Relaxed structures from a DFT study of these cases:
- 1-octanethiol adsorbed on methylated amorphous SiO2 (a model of SiOCH), with 2.8 Si-CH3 and 1.4 OH per nm²
- the reaction OctSH → C8H17S* + H* (by S-H scission, opening one of the surface's Si-O bonds; OctSH = 1-octanethiol) on methylated amorphous SiO2 (a model of SiOCH), with 2.8 Si-CH3 and 1.4 OH per nm²
- the reaction OH* + OctSH → C8H17S* + H2O (OctSH = 1-octanethiol) on methylated amorphous SiO2 (a model of SiOCH), with 2.8 Si-CH3 and 1.4 OH per nm²

They can include metastable forms and reference structures, such as a clean host or a free molecule. Learned potentials proposed many of the starting structures, and made any amorphous part.

A slab (C16H58O112SSi58), relaxed in r2SCAN+rVV10 with the first 68 atoms held:
245
Lattice="16.9037 0 0 -0.0083 17.1644 0 0 0 35" pbc="T T F"
H 10.616 1.342 6
H 2.16 9.924 6
H 2.668 0.668 6.221
H 15.612 7.37 6.189
H 7.798 8.538 6.236
H 11.116 9.25 6.221
H 7.156 15.952 6.189
H 16.246 17.12 6.236
O 8.445 7.943 6.618
O 16.893 16.526 6.618
O 2.127 1.013 6.933
O 10.575 9.595 6.933
O 16.772 5.327 7.092
O 8.316 13.909 7.092
H 2.018 3.974 7.212
H 10.465 12.556 7.212
Si 10.798 1.414 7.449
Si 15.903 6.655 7.436
Si 2.342 9.997 7.449
Si 7.447 15.237 7.436
O 12.301 2.023 7.744
Si 9.534 8.569 7.654
O 3.845 10.606 7.744
Si 1.078 17.151 7.654
H 5.013 0.811 7.884
H 13.46 9.394 7.884
Si 1.007 4.649 8.027
Si 9.455 13.231 8.027
O 9.667 2.399 8.086
O 14.518 6.223 8.148
O 2.218 8.501 8.092
O 1.211 10.981 8.086
O 6.062 14.805 8.148
O 10.665 17.083 8.092
O 10.306 7.273 8.21
O 1.85 15.855 8.21
O 16.693 7.598 8.481
O 8.237 16.18 8.481
O 14.925 2.126 8.704
O 6.469 10.708 8.704
O 0.374 0.865 8.784
O 1.732 5.892 8.81
O 8.822 9.447 8.784
O 10.179 14.474 8.81
O 10.386 4.781 8.875
O 1.93 13.363 8.875
Si 13.327 1.973 9
O 0.263 3.551 8.951
Si 1.32 7.47 8.968
Si 4.871 10.555 9
O 8.71 12.133 8.951
Si 9.767 16.052 8.968
Si 16.445 2.143 9.301
Si 9.608 3.452 9.312
Si 10.824 6.255 9.346
Si 7.989 10.725 9.301
Si 1.152 12.034 9.312
Si 2.368 14.837 9.346
O 13.062 0.506 9.647
O 4.606 9.089 9.647
O 8.096 3.811 9.835
O 16.543 12.393 9.835
O 12.956 3.131 10.101
O 4.5 11.713 10.101
O 10.35 2.717 10.562
O 1.894 11.3 10.562
O 10.039 6.651 10.685
O 1.583 15.233 10.685
Si 5.175 0.871 9.332
Si 13.625 9.449 9.33
O 6.304 1.998 9.475
O 14.762 10.568 9.465
O 12.415 6.213 9.662
Si 14.006 6.522 9.671
O 3.96 14.795 9.663
Si 5.55 15.108 9.669
O 14.19 8.087 9.991
O 5.736 16.672 9.99
O 12.273 9.823 10.148
O 3.825 1.242 10.154
O 1.278 7.925 10.511
O 9.722 16.495 10.517
Si 7 2.905 10.585
Si 15.451 11.478 10.577
O 14.908 5.77 10.811
O 6.455 14.352 10.806
O 16.465 1.99 10.903
O 8.013 10.57 10.903
Si 13.214 0.1 11.214
Si 4.754 8.685 11.213
O 5.826 3.769 11.303
O 14.274 12.34 11.287
O 2.092 2.515 11.545
O 6.185 8.022 11.473
O 14.631 16.595 11.49
O 7.909 1.991 11.584
O 16.361 10.569 11.58
O 10.546 11.089 11.557
Si 3.269 1.403 11.669
Si 13.142 2.996 11.716
O 3.55 7.751 11.721
Si 11.727 9.977 11.668
Si 4.693 11.582 11.714
O 11.998 16.333 11.716
Si 9.471 2.356 11.918
Si 0.545 2.758 11.935
O 0.133 4.353 11.877
Si 1.98 8.096 11.948
Si 1.016 10.935 11.915
Si 8.999 11.337 11.934
O 8.588 12.932 11.874
Si 15.482 4.877 12.042
Si 7.034 13.46 12.034
Si 10.43 16.673 11.953
O 13.11 1.441 12.097
O 14.613 3.528 12.064
Si 10.068 7.359 12.131
O 4.656 10.027 12.098
O 6.167 12.109 12.061
Si 1.609 15.944 12.131
O 11.209 8.527 12.215
O 2.747 17.116 12.217
O 8.655 8.084 12.334
O 0.193 16.658 12.335
O 10.168 1.023 12.518
O 1.722 9.609 12.518
O 4.438 2.01 12.648
O 12.905 10.574 12.64
O 12.133 3.727 12.746
O 3.693 12.324 12.746
Si 5.165 3.473 12.764
Si 7.126 7.88 12.774
Si 13.632 12.038 12.753
Si 15.572 16.46 12.796
O 9.371 3.659 12.869
O 0.931 12.234 12.868
O 1.384 7.073 13.018
O 9.863 15.645 13.036
O 10.193 6.206 13.263
O 6.862 6.364 13.262
O 1.745 14.783 13.254
O 15.308 14.944 13.291
O 0.386 2.181 13.419
O 4.106 4.543 13.374
O 8.825 10.762 13.421
O 12.574 13.104 13.364
O 15.371 5.482 13.542
O 6.923 14.072 13.533
H 0.784 4.754 13.748
O 14.928 12.228 13.732
H 9.245 13.316 13.714
O 6.455 3.661 13.756
O 15.321 0.464 13.904
O 6.856 9.044 13.892
Si 1.223 13.407 13.945
Si 9.673 4.826 13.956
Si 6.829 5.152 14.34
Si 15.29 13.713 14.347
Si 12.193 3.642 14.413
Si 3.751 12.244 14.411
Si 16.195 1.717 14.525
Si 7.712 10.308 14.505
O 1.026 5.073 14.627
Si 1.607 6.6 14.562
O 9.49 13.609 14.602
Si 10.093 15.13 14.567
H 11.433 1.369 14.712
H 13.192 1.387 14.731
H 2.983 9.979 14.731
H 4.739 9.981 14.714
O 15.327 3.041 14.832
O 6.861 11.636 14.828
Si 14.952 4.631 14.912
O 13.331 4.656 14.93
Si 4.076 5.123 14.937
O 8.35 5.071 14.878
O 3.203 6.493 14.916
O 2.363 12.896 14.949
Si 6.503 13.233 14.906
O 4.881 13.267 14.933
Si 12.553 13.634 14.944
O 16.812 13.626 14.878
O 11.679 15 14.944
O 10.804 4.293 14.951
C 12.306 1.927 15.055
C 3.866 10.53 15.056
H 6.224 0.063 15.449
H 5.464 1.625 15.374
O 5.628 5.511 15.364
H 16.695 7.996 15.422
O 14.096 14.023 15.389
H 8.295 16.503 15.476
H 9.882 0.078 15.731
C 0.822 7.792 15.715
H 1.371 8.736 15.689
C 9.329 16.297 15.75
H 7.897 1.797 15.8
H 2.486 3.469 15.83
H 10.976 11.944 15.795
H 3.212 0.483 15.851
O 0.012 1.279 15.893
O 8.407 9.857 15.895
H 0.343 0.371 16.017
H 8.666 8.942 16.008
H 3.995 16.082 15.98
C 5.951 0.929 16.065
H 12.289 1.955 16.147
C 3.457 3.865 16.126
H 3.871 10.559 16.148
H 12.667 11.48 16.069
C 11.961 12.314 16.078
H 4.168 3.043 16.209
H 1.849 14.775 16.382
C 15.499 5.369 16.498
H 15.291 6.438 16.538
C 7.053 13.969 16.492
H 6.83 15.036 16.538
C 7.214 1.576 16.63
C 3.707 16.972 16.552
H 16.553 5.199 16.7
H 0.828 7.435 16.746
H 8.109 13.814 16.689
H 6.451 3.584 16.799
H 9.352 15.923 16.774
H 8.965 3.617 17.04
C 4.957 0.481 17.129
H 3.361 4.311 17.12
H 11.911 12.688 17.103
S 1.232 15.736 17.088
H 7.736 0.855 17.269
H 14.912 4.89 17.285
H 6.476 13.477 17.279
C 6.991 2.86 17.418
H 4.644 1.34 17.733
C 2.743 16.577 17.659
H 5.449 16.957 17.823
C 8.296 3.487 17.896
H 7.597 5.534 17.901
H 2.39 0.296 18.19
H 6.348 2.671 18.286
H 3.234 15.933 18.391
H 8.799 2.794 18.579
C 8.081 4.829 18.581
H 9.025 5.271 18.906
H 7.44 4.726 19.46

A slab (C16H58O112SSi58), relaxed in r2SCAN+rVV10 with the first 68 atoms held:
245
Lattice="16.9037 0 0 -0.0083 17.1644 0 0 0 35" pbc="T T F"
H 10.616 1.342 6
H 2.16 9.924 6
H 2.668 0.668 6.221
H 15.612 7.37 6.189
H 7.798 8.538 6.236
H 11.116 9.25 6.221
H 7.156 15.952 6.189
H 16.246 17.12 6.236
O 8.445 7.943 6.618
O 16.893 16.526 6.618
O 2.127 1.013 6.933
O 10.575 9.595 6.933
O 16.772 5.327 7.092
O 8.316 13.909 7.092
H 2.018 3.974 7.212
H 10.465 12.556 7.212
Si 10.798 1.414 7.449
Si 15.903 6.655 7.436
Si 2.342 9.997 7.449
Si 7.447 15.237 7.436
O 12.301 2.023 7.744
Si 9.534 8.569 7.654
O 3.845 10.606 7.744
Si 1.078 17.151 7.654
H 5.013 0.811 7.884
H 13.46 9.394 7.884
Si 1.007 4.649 8.027
Si 9.455 13.231 8.027
O 9.667 2.399 8.086
O 14.518 6.223 8.148
O 2.218 8.501 8.092
O 1.211 10.981 8.086
O 6.062 14.805 8.148
O 10.665 17.083 8.092
O 10.306 7.273 8.21
O 1.85 15.855 8.21
O 16.693 7.598 8.481
O 8.237 16.18 8.481
O 14.925 2.126 8.704
O 6.469 10.708 8.704
O 0.374 0.865 8.784
O 1.732 5.892 8.81
O 8.822 9.447 8.784
O 10.179 14.474 8.81
O 10.386 4.781 8.875
O 1.93 13.363 8.875
Si 13.327 1.973 9
O 0.263 3.551 8.951
Si 1.32 7.47 8.968
Si 4.871 10.555 9
O 8.71 12.133 8.951
Si 9.767 16.052 8.968
Si 16.445 2.143 9.301
Si 9.608 3.452 9.312
Si 10.824 6.255 9.346
Si 7.989 10.725 9.301
Si 1.152 12.034 9.312
Si 2.368 14.837 9.346
O 13.062 0.506 9.647
O 4.606 9.089 9.647
O 8.096 3.811 9.835
O 16.543 12.393 9.835
O 12.956 3.131 10.101
O 4.5 11.713 10.101
O 10.35 2.717 10.562
O 1.894 11.3 10.562
O 10.039 6.651 10.685
O 1.583 15.233 10.685
Si 5.174 0.871 9.33
Si 13.623 9.452 9.329
O 6.309 1.992 9.467
O 14.758 10.572 9.47
O 12.415 6.212 9.663
Si 14.005 6.524 9.67
O 3.96 14.796 9.662
Si 5.549 15.11 9.668
O 14.186 8.089 9.993
O 5.732 16.674 9.99
O 3.822 1.243 10.147
O 12.267 9.826 10.139
O 1.279 7.911 10.519
O 9.725 16.497 10.516
Si 7.003 2.899 10.579
Si 15.448 11.484 10.582
O 14.909 5.771 10.809
O 6.461 14.359 10.797
O 16.472 1.991 10.904
O 8.01 10.572 10.905
Si 13.213 0.099 11.212
Si 4.759 8.688 11.216
O 5.828 3.763 11.291
O 14.268 12.344 11.29
O 6.187 8.023 11.496
O 10.539 11.098 11.548
O 14.633 16.596 11.475
O 7.912 1.987 11.58
O 2.099 2.516 11.553
O 16.357 10.573 11.584
Si 3.275 1.399 11.667
Si 13.151 2.995 11.713
O 3.552 7.757 11.723
Si 11.717 9.986 11.656
Si 4.689 11.585 11.715
O 11.999 16.331 11.719
Si 9.472 2.352 11.916
Si 0.552 2.761 11.934
O 0.139 4.356 11.877
Si 1.014 10.944 11.919
Si 8.993 11.344 11.935
O 8.582 12.938 11.88
Si 15.488 4.879 12.038
Si 1.982 8.098 11.957
Si 7.028 13.471 12.032
Si 10.431 16.672 11.952
O 13.118 1.44 12.096
O 14.623 3.526 12.06
Si 10.067 7.356 12.132
O 4.665 10.03 12.1
O 6.159 12.123 12.053
Si 1.609 15.941 12.132
O 11.203 8.534 12.205
O 2.745 17.115 12.214
O 0.192 16.657 12.337
O 8.653 8.072 12.351
O 10.174 1.023 12.517
O 1.717 9.614 12.517
O 4.453 1.996 12.639
O 12.893 10.579 12.631
O 12.148 3.73 12.745
O 3.679 12.316 12.741
Si 5.182 3.458 12.755
Si 7.125 7.878 12.801
Si 13.62 12.046 12.757
Si 15.568 16.458 12.782
O 9.384 3.657 12.862
O 0.915 12.249 12.863
O 9.856 15.647 13.033
O 1.41 7.084 13.051
O 10.215 6.198 13.258
O 6.854 6.366 13.296
O 1.739 14.79 13.266
O 15.293 14.951 13.289
O 0.385 2.181 13.419
O 4.127 4.526 13.369
O 8.83 10.765 13.422
O 12.559 13.112 13.366
O 15.371 5.491 13.535
O 6.909 14.097 13.522
O 6.48 3.645 13.736
H 0.8 4.764 13.741
O 14.918 12.238 13.733
H 9.224 13.334 13.733
O 15.311 0.468 13.89
O 6.868 9.042 13.924
Si 9.689 4.819 13.951
Si 1.214 13.411 13.958
Si 6.845 5.128 14.346
H 14.541 9.05 14.309
Si 15.275 13.72 14.349
Si 12.211 3.639 14.41
Si 3.739 12.243 14.409
Si 16.176 1.725 14.504
Si 7.709 10.333 14.51
O 1.033 5.066 14.629
Si 1.642 6.585 14.589
H 12.011 8.683 14.631
O 9.458 13.638 14.62
Si 10.067 15.155 14.575
H 11.461 1.365 14.709
H 13.218 1.385 14.722
H 2.998 9.968 14.72
H 4.756 9.991 14.738
O 15.333 3.055 14.831
O 6.84 11.659 14.778
O 10.819 4.28 14.946
O 13.339 4.664 14.932
Si 14.963 4.651 14.914
O 8.368 5.05 14.874
Si 4.101 5.068 14.945
O 3.236 6.439 14.938
O 2.346 12.874 14.949
O 4.862 13.282 14.914
Si 6.482 13.252 14.891
Si 12.529 13.646 14.948
O 16.798 13.65 14.881
C 12.334 1.924 15.05
O 11.652 15.014 14.954
H 12.778 7.145 15.072
C 3.87 10.531 15.058
O 5.652 5.442 15.39
C 12.59 8.169 15.4
O 14.077 14.04 15.384
H 8.26 16.569 15.428
H 16.761 7.962 15.571
S 14.178 9.048 15.603
H 9.855 0.129 15.697
H 10 7.732 15.701
H 1.451 8.707 15.743
C 9.287 16.356 15.725
H 2.525 3.381 15.804
C 0.907 7.761 15.786
H 10.958 11.949 15.782
O 16.88 1.261 15.885
O 8.414 9.942 15.908
H 0.189 0.334 16.005
H 12.656 11.492 16.05
H 12.32 1.95 16.142
H 4.216 2.932 16.106
C 3.504 3.761 16.091
C 11.941 12.32 16.072
H 8.446 9.023 16.183
H 3.851 10.564 16.15
C 15.502 5.4 16.494
H 10.729 6.344 16.472
H 15.293 6.472 16.507
H 5.659 8.001 16.541
C 7.036 13.963 16.486
H 6.826 15.031 16.545
C 10.522 7.409 16.614
H 16.554 5.233 16.705
H 7.775 7.384 16.694
C 11.832 8.183 16.718
H 8.09 13.79 16.684
H 0.979 7.389 16.81
H 9.288 16.002 16.756
H 11.622 9.221 17.001
H 3.438 4.152 17.11
H 11.886 12.682 17.101
H 14.908 4.933 17.283
H 4.115 7.772 17.331
H 6.448 13.47 17.265
H 8.277 5.939 17.508
H 12.452 7.757 17.514
C 5.164 8.014 17.514
C 8.213 7.024 17.638
C 9.611 7.61 17.82
H 5.213 9.035 17.902
H 9.527 8.683 18.032
H 5.725 6.017 18.107
C 5.802 7.038 18.497
H 10.075 7.169 18.71
C 7.269 7.357 18.789
H 7.357 8.424 19.03
H 5.239 7.057 19.435
H 7.599 6.814 19.68

A slab (C8H40O112Si58), relaxed in r2SCAN+rVV10 with the first 68 atoms held:
218
Lattice="16.9037 0 0 -0.0083 17.1644 0 0 0 35" pbc="T T F"
H 10.616 1.342 6
H 2.16 9.924 6
H 2.668 0.668 6.221
H 15.612 7.37 6.189
H 7.798 8.538 6.236
H 11.116 9.25 6.221
H 7.156 15.952 6.189
H 16.246 17.12 6.236
O 8.445 7.943 6.618
O 16.893 16.526 6.618
O 2.127 1.013 6.933
O 10.575 9.595 6.933
O 16.772 5.327 7.092
O 8.316 13.909 7.092
H 2.018 3.974 7.212
H 10.465 12.556 7.212
Si 10.798 1.414 7.449
Si 15.903 6.655 7.436
Si 2.342 9.997 7.449
Si 7.447 15.237 7.436
O 12.301 2.023 7.744
Si 9.534 8.569 7.654
O 3.845 10.606 7.744
Si 1.078 17.151 7.654
H 5.013 0.811 7.884
H 13.46 9.394 7.884
Si 1.007 4.649 8.027
Si 9.455 13.231 8.027
O 9.667 2.399 8.086
O 14.518 6.223 8.148
O 2.218 8.501 8.092
O 1.211 10.981 8.086
O 6.062 14.805 8.148
O 10.665 17.083 8.092
O 10.306 7.273 8.21
O 1.85 15.855 8.21
O 16.693 7.598 8.481
O 8.237 16.18 8.481
O 14.925 2.126 8.704
O 6.469 10.708 8.704
O 0.374 0.865 8.784
O 1.732 5.892 8.81
O 8.822 9.447 8.784
O 10.179 14.474 8.81
O 10.386 4.781 8.875
O 1.93 13.363 8.875
Si 13.327 1.973 9
O 0.263 3.551 8.951
Si 1.32 7.47 8.968
Si 4.871 10.555 9
O 8.71 12.133 8.951
Si 9.767 16.052 8.968
Si 16.445 2.143 9.301
Si 9.608 3.452 9.312
Si 10.824 6.255 9.346
Si 7.989 10.725 9.301
Si 1.152 12.034 9.312
Si 2.368 14.837 9.346
O 13.062 0.506 9.647
O 4.606 9.089 9.647
O 8.096 3.811 9.835
O 16.543 12.393 9.835
O 12.956 3.131 10.101
O 4.5 11.713 10.101
O 10.35 2.717 10.562
O 1.894 11.3 10.562
O 10.039 6.651 10.685
O 1.583 15.233 10.685
Si 5.177 0.869 9.332
Si 13.624 9.451 9.332
O 6.31 1.992 9.471
O 14.756 10.575 9.472
O 12.416 6.213 9.663
Si 14.006 6.524 9.67
O 3.96 14.795 9.662
Si 5.549 15.106 9.671
O 14.192 8.089 9.99
O 5.735 16.67 9.991
O 3.826 1.242 10.151
O 12.272 9.821 10.151
O 1.276 7.916 10.516
O 9.725 16.499 10.516
Si 7.003 2.901 10.582
Si 15.45 11.483 10.582
O 14.909 5.77 10.808
O 6.45 14.351 10.811
O 16.466 1.989 10.904
O 8.01 10.571 10.903
Si 13.212 0.099 11.212
Si 4.755 8.681 11.211
O 5.828 3.765 11.294
O 14.276 12.348 11.294
O 2.094 2.512 11.549
O 6.183 8.01 11.472
O 10.543 11.097 11.546
O 14.632 16.593 11.474
O 7.913 1.99 11.583
O 16.36 10.572 11.583
Si 3.274 1.401 11.668
Si 13.145 2.996 11.715
O 3.549 7.75 11.719
Si 11.721 9.985 11.668
Si 4.69 11.577 11.715
O 11.997 16.334 11.72
Si 9.472 2.359 11.919
Si 0.548 2.757 11.933
O 0.135 4.352 11.877
Si 1.016 10.941 11.919
Si 8.996 11.341 11.93
O 8.583 12.935 11.874
Si 15.485 4.878 12.039
Si 1.981 8.094 11.952
Si 7.028 13.458 12.04
Si 10.429 16.677 11.952
O 13.119 1.441 12.097
O 14.616 3.529 12.064
Si 10.067 7.36 12.131
O 4.66 10.022 12.096
O 6.162 12.107 12.065
Si 1.612 15.941 12.132
O 11.201 8.536 12.218
O 2.748 17.115 12.216
O 8.649 8.076 12.333
O 0.195 16.66 12.334
O 10.173 1.028 12.518
O 1.717 9.609 12.517
O 4.443 2.008 12.644
O 12.891 10.591 12.643
O 12.136 3.727 12.743
O 3.682 12.309 12.744
Si 5.174 3.47 12.757
Si 7.121 7.872 12.775
Si 13.622 12.053 12.757
Si 15.571 16.454 12.777
O 9.375 3.664 12.866
O 0.921 12.244 12.867
O 1.405 7.069 13.034
O 9.853 15.653 13.035
O 10.198 6.209 13.266
O 6.855 6.361 13.274
O 1.742 14.789 13.264
O 15.307 14.942 13.275
O 0.382 2.177 13.419
O 4.12 4.548 13.36
O 8.831 10.76 13.416
O 12.568 13.13 13.361
O 15.376 5.486 13.538
O 6.921 14.061 13.542
O 6.465 3.654 13.746
H 0.782 4.751 13.737
O 14.913 12.235 13.747
H 9.233 13.333 13.738
O 15.312 0.458 13.891
O 6.855 9.043 13.886
Si 9.676 4.828 13.957
Si 1.222 13.409 13.957
Si 6.834 5.141 14.345
Si 15.284 13.722 14.345
Si 12.196 3.645 14.41
Si 3.741 12.223 14.411
Si 16.173 1.719 14.503
Si 7.723 10.297 14.502
O 1.028 5.053 14.621
Si 1.62 6.577 14.574
O 9.48 13.635 14.621
Si 10.071 15.161 14.575
H 11.446 1.37 14.716
H 13.203 1.391 14.723
H 2.984 9.949 14.705
H 4.741 9.967 14.721
O 15.326 3.047 14.83
O 6.878 11.622 14.842
O 10.809 4.292 14.949
Si 14.952 4.641 14.908
O 13.333 4.663 14.924
Si 4.091 5.083 14.939
O 8.356 5.069 14.881
O 2.356 12.875 14.949
O 4.881 13.234 14.929
Si 6.5 13.216 14.913
O 16.805 13.647 14.881
Si 12.54 13.667 14.94
O 3.208 6.446 14.953
C 3.857 10.506 15.048
O 11.659 15.031 14.951
C 12.319 1.93 15.052
O 5.638 5.476 15.38
H 16.704 7.964 15.439
O 14.087 14.059 15.38
H 8.252 16.549 15.441
H 9.837 0.132 15.699
C 0.834 7.77 15.727
H 1.376 8.717 15.689
C 9.284 16.35 15.73
H 2.535 3.368 15.774
H 10.991 11.941 15.766
O 16.876 1.259 15.886
O 8.433 9.824 15.877
H 0.196 0.335 16.005
H 8.709 8.91 15.96
H 12.309 1.959 16.145
H 4.23 2.937 16.077
C 3.508 3.757 16.071
H 3.841 10.531 16.141
H 12.686 11.531 16.098
C 11.955 12.344 16.074
C 15.497 5.373 16.497
C 7.045 13.953 16.5
H 6.813 15.017 16.548
H 15.259 6.435 16.552
H 16.555 5.229 16.692
H 8.102 13.804 16.696
H 0.851 7.421 16.76
H 9.298 15.996 16.762
H 3.433 4.133 17.094
H 11.86 12.727 17.092
H 14.927 4.868 17.281
H 6.47 13.456 17.286

A slab (C8H40O112Si58), relaxed in r2SCAN+rVV10 with the first 68 atoms held:
218
Lattice="16.9037 0 0 -0.0083 17.1644 0 0 0 35" pbc="T T F"
H 10.616 1.342 6
H 2.16 9.924 6
H 2.668 0.668 6.221
H 15.612 7.37 6.189
H 7.798 8.538 6.236
H 11.116 9.25 6.221
H 7.156 15.952 6.189
H 16.246 17.12 6.236
O 8.445 7.943 6.618
O 16.893 16.526 6.618
O 2.127 1.013 6.933
O 10.575 9.595 6.933
O 16.772 5.327 7.092
O 8.316 13.909 7.092
H 2.018 3.974 7.212
H 10.465 12.556 7.212
Si 10.798 1.414 7.449
Si 15.903 6.655 7.436
Si 2.342 9.997 7.449
Si 7.447 15.237 7.436
O 12.301 2.023 7.744
Si 9.534 8.569 7.654
O 3.845 10.606 7.744
Si 1.078 17.151 7.654
H 5.013 0.811 7.884
H 13.46 9.394 7.884
Si 1.007 4.649 8.027
Si 9.455 13.231 8.027
O 9.667 2.399 8.086
O 14.518 6.223 8.148
O 2.218 8.501 8.092
O 1.211 10.981 8.086
O 6.062 14.805 8.148
O 10.665 17.083 8.092
O 10.306 7.273 8.21
O 1.85 15.855 8.21
O 16.693 7.598 8.481
O 8.237 16.18 8.481
O 14.925 2.126 8.704
O 6.469 10.708 8.704
O 0.374 0.865 8.784
O 1.732 5.892 8.81
O 8.822 9.447 8.784
O 10.179 14.474 8.81
O 10.386 4.781 8.875
O 1.93 13.363 8.875
Si 13.327 1.973 9
O 0.263 3.551 8.951
Si 1.32 7.47 8.968
Si 4.871 10.555 9
O 8.71 12.133 8.951
Si 9.767 16.052 8.968
Si 16.445 2.143 9.301
Si 9.608 3.452 9.312
Si 10.824 6.255 9.346
Si 7.989 10.725 9.301
Si 1.152 12.034 9.312
Si 2.368 14.837 9.346
O 13.062 0.506 9.647
O 4.606 9.089 9.647
O 8.096 3.811 9.835
O 16.543 12.393 9.835
O 12.956 3.131 10.101
O 4.5 11.713 10.101
O 10.35 2.717 10.562
O 1.894 11.3 10.562
O 10.039 6.651 10.685
O 1.583 15.233 10.685
Si 5.176 0.87 9.331
Si 13.624 9.452 9.331
O 6.31 1.992 9.47
O 14.759 10.573 9.47
O 12.415 6.213 9.662
Si 14.005 6.524 9.671
O 3.96 14.795 9.662
Si 5.55 15.107 9.67
O 14.19 8.088 9.99
O 5.734 16.671 9.99
O 3.826 1.242 10.151
O 12.274 9.826 10.152
O 1.278 7.916 10.516
O 9.723 16.499 10.515
Si 7.003 2.901 10.581
Si 15.451 11.482 10.581
O 14.907 5.769 10.81
O 6.455 14.353 10.806
O 16.466 1.99 10.903
O 8.01 10.571 10.904
Si 13.211 0.098 11.211
Si 4.757 8.684 11.213
O 5.827 3.765 11.292
O 14.276 12.346 11.293
O 2.094 2.515 11.547
O 6.186 8.015 11.477
O 14.63 16.591 11.472
O 7.912 1.99 11.582
O 16.36 10.572 11.583
O 10.541 11.092 11.551
Si 3.273 1.403 11.668
Si 13.146 2.995 11.715
O 3.551 7.753 11.721
Si 11.722 9.982 11.669
Si 4.689 11.58 11.714
O 11.996 16.332 11.719
Si 9.471 2.357 11.918
Si 0.548 2.759 11.932
O 0.135 4.353 11.875
Si 1.016 10.942 11.919
Si 8.995 11.339 11.934
O 8.584 12.934 11.876
Si 15.484 4.877 12.039
Si 1.982 8.096 11.953
Si 7.03 13.462 12.037
Si 10.428 16.675 11.952
O 13.117 1.439 12.096
O 14.617 3.526 12.064
Si 10.068 7.358 12.132
O 4.663 10.025 12.098
O 6.16 12.113 12.063
Si 1.61 15.942 12.131
O 11.206 8.531 12.215
O 2.745 17.118 12.217
O 8.653 8.078 12.337
O 0.193 16.659 12.331
O 10.172 1.026 12.517
O 1.718 9.611 12.518
O 4.443 2.009 12.643
O 12.892 10.589 12.645
O 12.138 3.727 12.744
O 3.68 12.312 12.742
Si 5.174 3.471 12.755
Si 7.125 7.875 12.781
Si 13.622 12.051 12.756
Si 15.569 16.454 12.775
O 9.377 3.66 12.867
O 0.918 12.247 12.866
O 1.408 7.072 13.036
O 9.852 15.65 13.032
O 10.198 6.204 13.263
O 6.859 6.363 13.278
O 1.74 14.792 13.265
O 15.305 14.942 13.274
O 0.382 2.178 13.417
O 4.121 4.549 13.359
O 8.828 10.762 13.421
O 12.568 13.13 13.357
O 15.376 5.481 13.54
O 6.921 14.073 13.535
O 6.466 3.653 13.743
H 0.782 4.757 13.738
O 14.913 12.235 13.746
H 9.23 13.331 13.744
O 15.31 0.459 13.886
O 6.858 9.042 13.896
Si 9.678 4.825 13.957
Si 1.219 13.411 13.957
Si 6.836 5.139 14.345
Si 15.281 13.723 14.345
Si 12.198 3.642 14.411
Si 3.741 12.233 14.409
Si 16.176 1.715 14.502
Si 7.714 10.308 14.506
O 1.027 5.058 14.623
Si 1.624 6.581 14.577
O 9.475 13.638 14.627
Si 10.068 15.162 14.574
H 11.44 1.37 14.711
H 13.197 1.384 14.72
H 2.997 9.956 14.712
H 4.754 9.981 14.726
O 15.331 3.041 14.837
O 6.864 11.636 14.823
O 10.812 4.291 14.949
Si 14.956 4.636 14.912
O 13.336 4.656 14.928
Si 4.093 5.082 14.939
O 8.357 5.061 14.88
O 2.353 12.875 14.948
Si 6.494 13.231 14.905
O 4.875 13.255 14.92
O 16.803 13.65 14.882
Si 12.538 13.666 14.936
O 11.656 15.03 14.949
C 12.315 1.926 15.05
O 3.211 6.446 14.954
C 3.868 10.519 15.053
O 5.64 5.473 15.38
H 16.723 7.994 15.436
O 14.084 14.059 15.378
H 8.255 16.562 15.433
H 9.845 0.136 15.693
C 0.845 7.775 15.733
H 1.407 8.71 15.715
H 11.013 11.903 15.722
C 9.286 16.358 15.726
H 2.531 3.376 15.78
O 16.884 1.243 15.878
O 8.412 9.861 15.895
H 0.208 0.318 15.985
H 8.642 8.94 16.023
H 12.304 1.952 16.142
H 4.224 2.93 16.067
C 3.509 3.757 16.07
H 3.853 10.547 16.145
H 12.705 11.552 16.13
C 11.95 12.339 16.064
C 15.504 5.373 16.497
H 15.302 6.443 16.534
C 7.04 13.962 16.494
H 6.816 15.027 16.543
H 16.555 5.197 16.702
H 8.096 13.806 16.692
H 0.842 7.412 16.761
H 9.295 16.007 16.758
H 3.446 4.129 17.095
H 11.798 12.73 17.073
H 14.91 4.9 17.283
H 6.461 13.468 17.277
